Relaxed structures from a DFT study of Y in place of Al at the 180° domain wall on (10-10) in wurtzite AlN

They can include metastable forms and reference structures, such as a clean host or a free molecule. Learned potentials proposed many of the starting structures, and made any amorphous part.

The defect with the wall at one place (Al215N216Y), relaxed in r2SCAN+rVV10:
432
Lattice="14.9181 0 0 0 12.4148 0 -0.0006 1.5534 24.2525" pbc="T T T"
N 2.724 2.243 0.942
Al 4.644 2.243 0.948
N 7.696 2.242 0.942
Al 9.615 2.242 0.947
N 12.667 2.243 0.94
Al 14.587 2.243 0.944
N 2.725 5.346 0.94
Al 4.644 5.346 0.947
N 7.695 5.346 0.941
Al 9.614 5.346 0.946
N 12.666 5.346 0.938
Al 14.586 5.347 0.941
N 2.724 8.45 0.941
Al 4.643 8.45 0.947
N 12.667 8.45 0.939
Al 14.587 8.449 0.943
N 7.696 8.45 0.941
Al 9.615 8.45 0.947
N 2.724 11.554 0.942
Al 4.643 11.554 0.948
N 7.696 11.554 0.941
Al 9.615 11.554 0.947
N 12.667 11.554 0.939
Al 14.587 11.553 0.944
N 0.253 0.691 1.808
Al 2.141 0.691 1.802
N 5.226 0.691 1.814
Al 7.113 0.691 1.803
N 10.198 0.691 1.814
Al 12.085 0.691 1.801
N 0.253 3.797 1.806
Al 2.141 3.796 1.801
N 5.227 3.795 1.814
Al 7.114 3.795 1.803
N 10.197 3.795 1.813
Al 12.084 3.795 1.8
N 0.253 6.896 1.806
Al 2.141 6.897 1.8
N 5.227 6.898 1.813
Al 7.114 6.898 1.803
N 10.197 6.898 1.813
Al 12.084 6.898 1.8
N 0.253 10.001 1.807
Al 2.141 10.002 1.801
N 5.226 10.002 1.814
Al 7.113 10.002 1.803
N 10.198 10.002 1.814
Al 12.085 10.002 1.801
N 2.731 0.692 3.6
Al 4.626 0.691 3.607
N 7.704 0.691 3.602
Al 9.598 0.691 3.607
N 12.676 0.692 3.599
Al 14.571 0.693 3.599
N 2.732 3.797 3.597
Al 4.627 3.796 3.606
N 7.704 3.795 3.601
Al 9.598 3.796 3.606
N 12.675 3.797 3.597
Al 14.57 3.8 3.595
N 2.732 6.896 3.597
Al 4.627 6.897 3.606
N 7.704 6.897 3.601
Al 9.598 6.897 3.606
N 12.675 6.896 3.597
Al 14.57 6.893 3.595
N 2.731 10.001 3.599
Al 4.626 10.001 3.606
N 7.704 10.002 3.601
Al 9.598 10.002 3.606
N 12.676 10.001 3.599
Al 14.571 10 3.598
Al 2.143 2.246 4.488
N 5.219 2.244 4.494
Al 7.116 2.244 4.493
N 10.188 2.244 4.495
Al 12.086 2.245 4.489
N 0.245 2.251 4.476
N 0.243 5.346 4.492
Al 2.143 5.346 4.492
N 5.218 5.346 4.497
Al 7.116 5.346 4.495
N 10.189 5.346 4.498
Al 12.087 5.346 4.493
N 0.245 8.442 4.476
Al 2.143 8.447 4.488
N 5.219 8.449 4.494
Al 7.116 8.449 4.493
N 10.188 8.449 4.495
Al 12.086 8.448 4.489
N 0.244 11.554 4.48
Al 2.143 11.554 4.49
N 5.217 11.554 4.495
Al 7.115 11.554 4.494
N 10.19 11.554 4.496
Al 12.089 11.554 4.491
Al 4.628 2.246 6.286
N 7.703 2.245 6.287
Al 9.599 2.245 6.287
N 12.671 2.247 6.281
N 2.733 2.25 6.279
Al 14.569 2.26 6.259
N 2.729 5.347 6.285
Al 4.627 5.347 6.288
N 7.703 5.347 6.288
Al 9.599 5.347 6.29
N 12.674 5.347 6.287
Al 14.572 5.347 6.285
N 2.733 8.443 6.279
Al 4.628 8.447 6.286
N 7.703 8.448 6.287
Al 9.599 8.448 6.287
N 12.671 8.446 6.281
Al 14.569 8.433 6.259
N 2.728 11.554 6.285
Al 4.626 11.554 6.287
N 7.703 11.554 6.286
Al 9.599 11.554 6.288
N 12.675 11.554 6.285
Al 14.577 11.554 6.27
N 0.246 0.717 7.123
N 0.245 9.976 7.123
Al 2.142 0.699 7.168
N 5.218 0.692 7.176
Al 7.111 0.692 7.176
N 10.184 0.693 7.182
Al 12.082 0.693 7.174
N 0.241 3.796 7.178
Al 2.141 3.796 7.179
N 5.216 3.796 7.184
Al 7.113 3.796 7.182
N 10.188 3.795 7.185
Al 12.085 3.795 7.181
N 0.241 6.897 7.178
Al 2.141 6.898 7.179
N 5.216 6.897 7.184
Al 7.113 6.897 7.182
N 10.188 6.898 7.185
Al 12.085 6.898 7.181
Al 2.142 9.994 7.169
N 5.218 10.002 7.176
Al 7.111 10.001 7.177
N 10.184 10 7.182
Al 12.082 10 7.174
Al 14.578 0.712 8.901
Al 14.578 9.982 8.901
N 2.754 0.714 8.957
Al 4.641 0.702 8.971
N 7.683 0.694 8.973
Al 9.578 0.697 8.971
N 12.672 0.689 8.97
N 2.725 3.798 8.973
Al 4.625 3.798 8.977
N 7.703 3.797 8.974
Al 9.6 3.795 8.978
N 12.673 3.793 8.975
Al 14.574 3.794 8.972
N 2.725 6.896 8.973
Al 4.625 6.895 8.977
N 7.703 6.896 8.974
Al 9.6 6.898 8.978
N 12.673 6.901 8.975
Al 14.574 6.899 8.972
N 2.754 9.979 8.957
Al 4.641 9.991 8.971
N 7.683 9.999 8.973
Al 9.578 9.997 8.971
N 12.672 10.004 8.97
N 0.331 11.554 9.602
Al 2.182 11.554 9.798
Al 12.021 11.554 9.838
N 0.24 2.236 9.875
Al 2.145 2.244 9.87
Al 7.106 2.249 9.863
N 10.179 2.24 9.877
Al 12.079 2.24 9.865
N 5.22 2.25 9.87
N 0.238 5.347 9.868
Al 2.137 5.347 9.869
N 5.216 5.347 9.874
Al 7.11 5.347 9.867
N 10.187 5.347 9.874
Al 12.08 5.347 9.864
Al 2.145 8.449 9.87
N 5.22 8.443 9.87
Al 7.106 8.444 9.863
N 0.24 8.458 9.875
N 10.179 8.453 9.877
Al 12.079 8.453 9.866
N 5.195 11.554 9.879
Al 7.1 11.554 9.871
N 10.138 11.554 9.852
N 7.687 2.247 11.66
N 12.674 2.242 11.663
N 2.766 2.269 11.656
Al 4.642 2.256 11.67
Al 9.57 2.253 11.675
Al 14.569 2.313 11.689
N 2.743 5.347 11.66
Al 4.627 5.347 11.675
N 7.71 5.347 11.66
Al 9.596 5.347 11.674
N 12.67 5.347 11.658
Al 14.559 5.347 11.666
N 2.766 8.425 11.656
Al 4.642 8.437 11.67
N 7.687 8.446 11.66
Al 9.57 8.441 11.675
Al 14.57 8.381 11.689
N 12.674 8.452 11.663
N 2.654 11.554 11.671
Al 4.589 11.554 11.676
N 7.698 11.554 11.661
Al 9.598 11.554 11.676
N 12.448 11.554 11.66
Y 14.64 11.554 11.685
N 0.236 3.842 12.546
Al 2.154 3.805 12.535
N 5.213 3.802 12.546
Al 7.127 3.801 12.536
N 10.17 3.796 12.543
Al 12.088 3.798 12.533
N 0.236 6.852 12.546
Al 2.154 6.889 12.535
N 5.213 6.892 12.546
Al 7.127 6.893 12.536
N 10.17 6.898 12.543
Al 12.088 6.896 12.533
N 5.183 10.006 12.544
Al 7.12 10.005 12.533
Al 12.015 9.979 12.536
N 5.183 13.103 12.544
Al 7.12 13.104 12.533
Al 12.015 13.13 12.536
Al 2.209 9.94 12.585
N 10.113 9.983 12.563
N 10.113 13.126 12.563
Al 2.209 13.169 12.585
N 0.333 0.932 12.673
N 0.333 9.762 12.673
Al 0.334 3.798 14.425
N 2.256 3.792 14.417
Al 5.314 3.801 14.423
N 7.233 3.799 14.414
Al 10.276 3.795 14.423
N 12.198 3.795 14.411
Al 0.334 6.896 14.425
N 2.256 6.902 14.417
Al 5.314 6.893 14.423
N 7.233 6.895 14.414
Al 10.276 6.9 14.423
N 12.198 6.9 14.411
Al 5.303 9.998 14.427
N 7.221 9.999 14.412
Al 10.254 10 14.437
N 12.181 10 14.411
Al 5.303 13.111 14.427
N 7.221 13.11 14.412
Al 10.254 13.109 14.437
N 12.181 13.109 14.411
Al 0.396 9.955 14.494
N 2.316 10.004 14.466
N 2.316 13.106 14.466
Al 0.396 13.155 14.494
Al 7.804 2.246 15.281
N 9.691 2.25 15.3
Al 12.781 2.243 15.28
Al 2.858 2.26 15.305
N 4.741 2.254 15.301
N 14.669 2.267 15.334
Al 2.835 5.347 15.281
N 4.724 5.347 15.294
Al 7.814 5.347 15.281
N 9.7 5.347 15.293
Al 12.783 5.347 15.278
N 14.671 5.347 15.299
Al 2.858 8.435 15.305
N 4.741 8.44 15.301
Al 7.804 8.448 15.281
N 9.691 8.445 15.3
N 14.669 8.428 15.334
Al 12.781 8.452 15.28
Al 2.875 11.555 15.318
N 4.754 11.555 15.306
Al 7.795 11.555 15.28
N 9.682 11.555 15.3
Al 12.786 11.555 15.262
N 14.689 11.555 15.275
N 2.251 2.25 17.096
Al 5.331 2.246 17.094
N 7.223 2.244 17.083
Al 10.296 2.246 17.09
N 12.19 2.245 17.08
Al 0.353 2.257 17.112
Al 0.35 5.347 17.091
N 2.248 5.347 17.082
Al 5.326 5.347 17.088
N 7.221 5.347 17.079
Al 10.298 5.347 17.086
N 12.193 5.347 17.078
Al 0.353 8.438 17.112
N 2.251 8.445 17.096
Al 5.331 8.448 17.094
Al 10.296 8.448 17.09
N 12.19 8.45 17.08
N 7.223 8.451 17.083
Al 0.354 11.555 17.091
N 2.25 11.555 17.1
Al 5.335 11.555 17.098
N 7.225 11.555 17.085
Al 10.299 11.555 17.086
N 12.198 11.555 17.068
Al 2.838 3.801 17.983
N 4.736 3.798 17.981
Al 7.809 3.797 17.974
N 9.706 3.798 17.978
Al 12.779 3.797 17.974
N 14.677 3.803 17.992
Al 2.838 6.894 17.983
N 4.735 6.897 17.981
Al 7.809 6.898 17.974
N 9.706 6.897 17.978
Al 12.779 6.898 17.974
N 14.677 6.891 17.992
Al 2.837 10 17.984
N 4.736 10.001 17.98
Al 7.812 10.003 17.975
N 9.709 10.003 17.977
Al 12.78 10.003 17.969
N 14.68 10.003 17.979
Al 2.837 13.11 17.984
N 4.736 13.108 17.981
Al 7.812 13.107 17.975
N 9.709 13.106 17.977
Al 12.78 13.107 17.969
N 14.68 13.107 17.979
Al 0.348 3.799 19.78
N 2.247 3.798 19.775
Al 5.323 3.796 19.773
N 7.221 3.796 19.768
Al 10.293 3.796 19.771
N 12.191 3.796 19.768
Al 0.348 6.896 19.779
N 2.247 6.897 19.775
Al 5.323 6.898 19.773
N 7.221 6.899 19.768
Al 10.293 6.899 19.771
N 12.191 6.899 19.768
Al 0.348 10.004 19.773
N 2.247 10.002 19.774
Al 5.323 10.002 19.773
N 7.221 10.003 19.768
Al 10.295 10.003 19.77
N 12.193 10.004 19.764
Al 0.348 13.106 19.773
N 2.247 13.108 19.774
Al 5.323 13.107 19.773
N 7.221 13.107 19.768
Al 10.295 13.107 19.77
N 12.193 13.106 19.764
Al 2.839 2.245 20.661
N 4.734 2.244 20.665
Al 7.812 2.244 20.657
N 9.706 2.244 20.662
Al 12.783 2.244 20.655
N 14.678 2.244 20.664
Al 2.84 5.347 20.663
N 4.734 5.347 20.666
Al 7.811 5.347 20.657
N 9.705 5.347 20.663
Al 12.782 5.347 20.657
N 14.677 5.347 20.671
Al 2.839 8.45 20.66
N 4.734 8.451 20.664
Al 7.812 8.451 20.656
N 9.706 8.451 20.662
Al 12.783 8.451 20.654
N 14.678 8.452 20.663
Al 2.839 11.555 20.66
N 4.734 11.555 20.664
Al 7.812 11.555 20.656
N 9.707 11.555 20.662
Al 12.784 11.555 20.654
N 14.678 11.555 20.663
N 7.212 2.244 22.45
N 12.183 2.244 22.448
N 12.182 5.347 22.449
N 7.212 8.451 22.449
N 12.183 8.452 22.447
N 7.212 11.555 22.45
N 12.184 11.555 22.447
Al 0.351 2.244 22.461
N 2.239 2.244 22.453
Al 5.325 2.244 22.462
Al 10.296 2.244 22.46
Al 0.351 5.347 22.464
N 2.239 5.348 22.454
Al 5.325 5.347 22.463
N 7.212 5.347 22.45
Al 10.295 5.347 22.461
Al 0.351 8.452 22.46
N 2.239 8.451 22.452
Al 5.325 8.451 22.461
Al 10.296 8.452 22.459
Al 0.351 11.555 22.461
N 2.239 11.555 22.452
Al 5.325 11.555 22.462
Al 10.296 11.555 22.46
Al 2.823 3.796 23.319
N 4.743 3.796 23.324
Al 7.795 3.796 23.317
N 9.714 3.795 23.323
Al 12.766 3.795 23.315
N 14.686 3.795 23.322
Al 2.823 6.9 23.317
N 4.743 6.9 23.323
Al 7.795 6.9 23.316
N 9.714 6.9 23.322
Al 12.765 6.9 23.313
N 14.685 6.901 23.319
Al 2.823 10.003 23.317
N 4.743 10.003 23.323
Al 7.795 10.003 23.316
N 9.714 10.003 23.322
Al 12.766 10.003 23.314
N 14.686 10.003 23.32
Al 2.822 13.107 23.318
N 4.742 13.107 23.323
Al 7.795 13.107 23.316
N 9.714 13.107 23.322
Al 12.767 13.107 23.314
N 14.686 13.106 23.32

The defect with the wall at one place (Al215N216Y), relaxed in r2SCAN+rVV10:
432
Lattice="14.9181 0 0 0 12.4148 0 -0.0006 1.5534 24.2525" pbc="T T T"
N 2.725 2.243 0.941
Al 4.644 2.243 0.947
N 7.696 2.242 0.941
Al 9.615 2.242 0.947
N 12.667 2.243 0.94
Al 14.587 2.243 0.945
N 2.725 5.346 0.939
Al 4.644 5.346 0.947
N 7.696 5.346 0.94
Al 9.615 5.346 0.946
N 12.667 5.346 0.938
Al 14.587 5.347 0.942
N 2.724 8.45 0.94
Al 4.644 8.45 0.947
N 7.696 8.45 0.941
Al 9.615 8.45 0.947
N 12.668 8.449 0.94
Al 14.588 8.449 0.944
N 2.724 11.554 0.941
Al 4.644 11.553 0.947
N 7.696 11.554 0.941
Al 9.615 11.553 0.947
N 12.668 11.554 0.94
Al 14.588 11.553 0.945
N 0.254 0.691 1.808
Al 2.142 0.691 1.802
N 5.227 0.691 1.814
Al 7.114 0.691 1.804
N 10.198 0.691 1.814
Al 12.086 0.691 1.802
N 0.254 3.797 1.806
Al 2.142 3.796 1.8
N 5.228 3.795 1.813
Al 7.115 3.795 1.803
N 10.198 3.795 1.813
Al 12.085 3.795 1.801
N 0.254 6.896 1.806
Al 2.142 6.897 1.8
N 5.228 6.898 1.813
Al 7.115 6.898 1.803
N 10.198 6.898 1.813
Al 12.085 6.897 1.801
N 0.254 10.001 1.808
Al 2.142 10.001 1.801
N 5.227 10.002 1.813
Al 7.114 10.002 1.803
N 10.198 10.002 1.814
Al 12.086 10.002 1.802
N 2.733 0.692 3.599
Al 4.627 0.691 3.606
N 7.705 0.691 3.602
Al 9.599 0.691 3.607
N 12.677 0.692 3.6
Al 14.573 0.693 3.599
N 2.734 3.797 3.597
Al 4.628 3.796 3.606
N 7.705 3.795 3.601
Al 9.599 3.796 3.606
N 12.676 3.797 3.598
Al 14.571 3.8 3.596
N 2.734 6.896 3.597
Al 4.628 6.897 3.606
N 7.705 6.897 3.601
Al 9.599 6.897 3.606
N 12.676 6.896 3.598
Al 14.571 6.893 3.596
N 2.733 10.001 3.599
Al 4.628 10.001 3.606
N 7.705 10.002 3.602
Al 9.599 10.002 3.607
N 12.677 10.001 3.6
Al 14.573 9.999 3.599
Al 2.145 2.247 4.487
N 5.22 2.244 4.494
Al 7.118 2.244 4.494
N 10.19 2.244 4.495
Al 12.087 2.245 4.49
N 0.246 2.252 4.476
N 0.245 5.346 4.493
Al 2.145 5.346 4.492
N 5.219 5.346 4.497
Al 7.117 5.346 4.495
N 10.19 5.346 4.498
Al 12.089 5.346 4.494
N 0.246 8.441 4.476
Al 2.145 8.446 4.487
N 5.22 8.449 4.494
Al 7.118 8.449 4.494
N 10.19 8.449 4.495
Al 12.087 8.448 4.49
N 0.246 11.554 4.48
Al 2.144 11.554 4.489
N 5.218 11.554 4.495
Al 7.117 11.554 4.494
N 10.192 11.554 4.497
Al 12.091 11.554 4.492
Al 4.631 2.246 6.285
N 7.705 2.245 6.287
Al 9.601 2.245 6.287
N 12.673 2.247 6.282
N 2.736 2.251 6.278
Al 14.571 2.261 6.259
N 2.731 5.346 6.285
Al 4.629 5.346 6.288
N 7.705 5.346 6.288
Al 9.601 5.347 6.29
N 12.676 5.346 6.288
Al 14.574 5.346 6.286
N 2.736 8.442 6.278
Al 4.631 8.447 6.285
N 7.705 8.448 6.287
Al 9.601 8.447 6.287
N 12.673 8.446 6.282
Al 14.571 8.432 6.259
N 2.731 11.554 6.284
Al 4.629 11.554 6.286
N 7.705 11.554 6.287
Al 9.601 11.554 6.288
N 12.678 11.554 6.286
Al 14.579 11.554 6.27
N 0.248 0.718 7.122
N 0.248 9.975 7.122
Al 2.146 0.7 7.168
N 5.221 0.692 7.176
Al 7.114 0.692 7.178
N 10.187 0.693 7.182
Al 12.085 0.693 7.176
N 0.244 3.796 7.181
Al 2.144 3.796 7.18
N 5.218 3.796 7.185
Al 7.116 3.796 7.184
N 10.19 3.795 7.186
Al 12.087 3.795 7.184
N 0.244 6.897 7.181
Al 2.144 6.897 7.18
N 5.218 6.897 7.185
Al 7.116 6.897 7.184
N 10.19 6.898 7.186
Al 12.087 6.898 7.184
Al 2.146 9.993 7.168
N 5.221 10.001 7.176
Al 7.114 10.001 7.178
N 10.187 9.999 7.182
Al 12.085 10 7.176
Al 14.58 0.712 8.898
Al 14.58 9.98 8.898
N 2.759 0.715 8.956
Al 4.645 0.702 8.969
N 7.685 0.694 8.974
Al 9.579 0.697 8.969
N 12.675 0.688 8.972
N 2.728 3.798 8.973
Al 4.627 3.798 8.976
N 7.706 3.797 8.976
Al 9.602 3.796 8.977
N 12.676 3.792 8.978
Al 14.575 3.794 8.974
N 2.728 6.895 8.973
Al 4.627 6.895 8.976
N 7.706 6.896 8.976
Al 9.602 6.898 8.977
N 12.676 6.901 8.978
Al 14.575 6.899 8.974
N 2.759 9.979 8.956
Al 4.645 9.991 8.969
N 7.685 9.999 8.974
Al 9.579 9.996 8.969
N 12.675 10.005 8.972
N 0.337 11.554 9.594
Al 2.188 11.554 9.797
N 10.139 11.554 9.848
Al 12.022 11.554 9.845
N 0.244 2.234 9.878
Al 2.152 2.244 9.872
Al 7.111 2.249 9.87
N 10.183 2.24 9.877
Al 12.085 2.239 9.874
N 5.222 2.251 9.871
N 0.242 5.346 9.872
Al 2.143 5.347 9.874
N 5.218 5.347 9.875
Al 7.115 5.347 9.873
N 10.19 5.347 9.874
Al 12.086 5.347 9.871
Al 2.152 8.449 9.872
N 5.222 8.443 9.871
Al 7.111 8.444 9.87
N 0.244 8.459 9.878
N 10.183 8.453 9.877
Al 12.085 8.454 9.874
N 5.199 11.554 9.879
Al 7.108 11.554 9.878
N 7.685 2.247 11.666
N 12.674 2.242 11.67
N 2.759 2.268 11.658
Al 4.646 2.255 11.665
Al 9.579 2.253 11.669
Al 14.58 2.309 11.69
N 2.737 5.347 11.665
Al 4.632 5.347 11.67
N 7.704 5.347 11.666
Al 9.601 5.347 11.668
N 12.668 5.347 11.664
Al 14.568 5.347 11.666
N 2.759 8.425 11.658
Al 4.646 8.439 11.665
N 7.685 8.447 11.666
Al 9.579 8.441 11.669
Al 14.58 8.385 11.69
N 12.674 8.452 11.67
N 2.646 11.554 11.668
Al 4.595 11.554 11.67
N 7.7 11.554 11.668
Al 9.614 11.554 11.669
N 12.442 11.554 11.666
Y 14.643 11.555 11.666
N 0.247 3.84 12.576
Al 2.142 3.805 12.562
N 5.22 3.8 12.572
Al 7.11 3.8 12.563
N 10.184 3.797 12.565
Al 12.078 3.798 12.56
N 0.247 6.854 12.576
Al 2.142 6.889 12.562
N 5.22 6.893 12.572
Al 7.11 6.894 12.563
N 10.184 6.897 12.565
Al 12.078 6.896 12.56
Al 2.186 9.94 12.6
N 5.199 10.006 12.565
Al 7.105 10.006 12.558
N 10.138 9.98 12.579
Al 12.018 9.98 12.572
N 5.199 13.102 12.565
Al 7.105 13.102 12.558
N 10.138 13.129 12.579
Al 12.018 13.128 12.572
Al 2.186 13.169 12.6
N 0.336 0.924 12.709
N 0.336 9.771 12.708
N 2.735 3.795 14.36
Al 4.624 3.797 14.369
N 7.712 3.797 14.356
Al 9.598 3.797 14.367
N 12.682 3.796 14.353
Al 14.574 3.804 14.377
N 2.735 6.899 14.36
Al 4.624 6.897 14.369
N 7.712 6.897 14.356
Al 9.598 6.897 14.367
N 12.682 6.898 14.353
Al 14.574 6.89 14.377
N 2.763 9.996 14.39
Al 4.641 10 14.381
N 7.693 10.001 14.359
Al 9.577 9.998 14.376
N 12.681 9.999 14.353
Al 14.575 9.951 14.427
N 2.763 13.113 14.39
Al 4.641 13.109 14.381
N 7.693 13.108 14.359
Al 9.577 13.111 14.376
N 12.681 13.11 14.353
Al 14.576 13.158 14.428
Al 7.126 2.249 15.228
N 10.176 2.245 15.235
Al 12.096 2.248 15.228
Al 2.152 2.251 15.245
N 5.212 2.251 15.236
N 0.232 5.347 15.248
Al 2.151 5.347 15.232
N 5.207 5.347 15.234
Al 7.126 5.347 15.225
N 10.182 5.347 15.231
Al 12.101 5.347 15.225
Al 2.152 8.443 15.245
N 5.212 8.443 15.236
Al 7.126 8.445 15.228
N 10.176 8.449 15.235
Al 12.096 8.446 15.228
N 0.235 11.555 15.228
Al 2.164 11.555 15.232
N 5.215 11.554 15.239
Al 7.126 11.554 15.231
N 10.173 11.554 15.227
Al 12.097 11.554 15.219
N 0.23 2.28 15.291
N 0.23 8.415 15.29
N 2.262 2.246 17.123
Al 5.309 2.245 17.114
N 7.229 2.244 17.106
Al 10.279 2.245 17.113
N 12.199 2.246 17.105
Al 0.343 2.256 17.147
Al 0.336 5.347 17.123
N 2.257 5.347 17.111
Al 5.309 5.347 17.112
N 7.229 5.347 17.103
Al 10.281 5.347 17.11
N 12.201 5.347 17.103
Al 0.342 8.439 17.146
N 2.262 8.448 17.123
Al 5.309 8.449 17.114
Al 10.279 8.449 17.113
N 12.199 8.449 17.105
N 7.23 8.45 17.106
Al 0.337 11.555 17.116
N 2.254 11.555 17.111
Al 5.312 11.555 17.116
N 7.232 11.555 17.108
Al 10.279 11.555 17.108
N 12.201 11.555 17.098
Al 2.842 3.799 17.977
N 4.728 3.797 17.982
Al 7.81 3.796 17.967
N 9.697 3.797 17.979
Al 12.782 3.797 17.971
N 14.668 3.803 18.001
Al 2.842 6.896 17.977
N 4.728 6.897 17.982
Al 7.81 6.898 17.967
N 9.697 6.898 17.979
Al 12.782 6.897 17.97
N 14.668 6.891 18
Al 2.841 10.004 17.973
N 4.728 10.003 17.98
Al 7.811 10.002 17.968
N 9.699 10.003 17.977
Al 12.782 10.002 17.965
N 14.67 10.004 17.985
Al 2.841 13.106 17.973
N 4.728 13.106 17.98
Al 7.811 13.107 17.968
N 9.699 13.106 17.978
Al 12.782 13.107 17.966
N 14.67 13.106 17.985
Al 0.35 3.799 19.788
N 2.247 3.797 19.774
Al 5.324 3.796 19.776
N 7.22 3.796 19.767
Al 10.294 3.796 19.774
N 12.189 3.796 19.768
Al 0.35 6.896 19.787
N 2.247 6.898 19.774
Al 5.324 6.899 19.776
N 7.22 6.899 19.767
Al 10.294 6.899 19.774
N 12.189 6.899 19.768
Al 0.35 10.005 19.779
N 2.247 10.004 19.771
Al 5.324 10.003 19.775
N 7.22 10.003 19.767
Al 10.295 10.003 19.773
N 12.191 10.003 19.765
Al 0.35 13.105 19.78
N 2.247 13.106 19.771
Al 5.324 13.107 19.776
N 7.22 13.107 19.767
Al 10.295 13.107 19.773
N 12.191 13.107 19.765
Al 2.837 2.244 20.657
N 4.733 2.244 20.663
Al 7.809 2.244 20.654
N 9.705 2.243 20.661
Al 12.781 2.244 20.654
N 14.677 2.243 20.666
Al 2.839 5.347 20.661
N 4.734 5.347 20.664
Al 7.809 5.347 20.655
N 9.704 5.347 20.662
Al 12.78 5.347 20.657
N 14.676 5.347 20.673
Al 2.837 8.451 20.657
N 4.733 8.451 20.662
Al 7.809 8.451 20.654
N 9.705 8.452 20.661
Al 12.781 8.451 20.654
N 14.677 8.452 20.665
Al 2.837 11.555 20.658
N 4.734 11.555 20.663
Al 7.809 11.555 20.654
N 9.705 11.555 20.661
Al 12.781 11.555 20.654
N 14.677 11.555 20.665
N 7.212 2.244 22.449
N 12.183 2.244 22.449
N 7.212 5.347 22.45
N 7.212 8.451 22.449
N 12.182 8.452 22.448
N 7.212 11.555 22.449
N 12.183 11.555 22.448
Al 0.351 2.243 22.463
N 2.239 2.244 22.452
Al 5.325 2.244 22.461
Al 10.296 2.244 22.46
Al 0.351 5.347 22.467
N 2.239 5.347 22.454
Al 5.325 5.347 22.462
Al 10.295 5.347 22.461
N 12.182 5.347 22.45
Al 0.351 8.452 22.462
N 2.239 8.452 22.451
Al 5.325 8.451 22.461
Al 10.296 8.452 22.46
Al 0.351 11.555 22.462
N 2.239 11.555 22.451
Al 5.325 11.555 22.461
Al 10.296 11.555 22.46
Al 2.823 3.795 23.317
N 4.743 3.795 23.323
Al 7.794 3.795 23.316
N 9.714 3.795 23.322
Al 12.766 3.796 23.315
N 14.685 3.795 23.323
Al 2.823 6.9 23.316
N 4.743 6.9 23.322
Al 7.794 6.9 23.316
N 9.714 6.9 23.321
Al 12.765 6.9 23.314
N 14.685 6.901 23.32
Al 2.823 10.003 23.316
N 4.743 10.003 23.322
Al 7.794 10.003 23.316
N 9.714 10.003 23.322
Al 12.766 10.003 23.314
N 14.685 10.003 23.321
Al 2.823 13.107 23.317
N 4.742 13.107 23.322
Al 7.794 13.107 23.316
N 9.714 13.107 23.322
Al 12.766 13.107 23.315
N 14.685 13.106 23.322
